Relaxed crystal structures

Dy2Tm3S6 (C2/m), relaxed in r2SCAN:
{"group": "C2/m", "cell": {"a": 6.666, "b": 11.515, "c": 6.676, "beta": 109.39}, "sites": [["Dy", "4g", 0, 0.1656, 0], ["Tm", "2c", 0, 0, 0.5], ["Tm", "4h", 0, 0.3371, 0.5], ["S", "4i", 0.2523, 0, 0.2509], ["S", "8j", 0.2479, 0.1667, 0.7436]]}

Tm4S3 (R-3m), relaxed in r2SCAN:
{"group": "R-3m", "cell": {"a": 3.753, "c": 37.445}, "sites": [["Tm", "6c", 0, 0, 0.1289], ["Tm", "6c", 0, 0, 0.3783], ["S", "3a", 0, 0, 0], ["S", "6c", 0, 0, 0.2478]]}

DyS2 (P4/nmm), relaxed in r2SCAN:
{"group": "P4/nmm", "origin": 2, "cell": {"a": 3.858, "c": 7.921}, "sites": [["Dy", "2c", 0.25, 0.25, 0.2735], ["S", "2a", 0.75, 0.25, 0], ["S", "2c", 0.25, 0.25, 0.632]]}

Dy5S4 (R-3m), relaxed in r2SCAN:
{"group": "R-3m", "cell": {"a": 3.836, "c": 47.717}, "sites": [["Dy", "3a", 0, 0, 0], ["Dy", "6c", 0, 0, 0.1972], ["Dy", "6c", 0, 0, 0.4021], ["S", "6c", 0, 0, 0.1018], ["S", "6c", 0, 0, 0.2993]]}

DyS (Fm-3m), relaxed in r2SCAN:
{"group": "Fm-3m", "cell": {"a": 5.504}, "sites": [["Dy", "4a", 0, 0, 0], ["S", "4b", 0.5, 0.5, 0.5]]}

Dy6TmS8 (Fm-3m), relaxed in r2SCAN:
{"group": "Fm-3m", "cell": {"a": 10.983}, "sites": [["Dy", "24d", 0, 0.25, 0.25], ["Tm", "4a", 0, 0, 0], ["S", "8c", 0.25, 0.25, 0.25], ["S", "24e", 0.2474, 0, 0]]}

Tm3S4 (Cmmm), relaxed in r2SCAN:
{"group": "Cmmm", "cell": {"a": 7.688, "b": 10.715, "c": 3.85}, "sites": [["Tm", "2a", 0, 0, 0], ["Tm", "4f", 0.25, 0.25, 0.5], ["S", "4h", 0.2423, 0, 0.5], ["S", "4i", 0, 0.2519, 0]]}
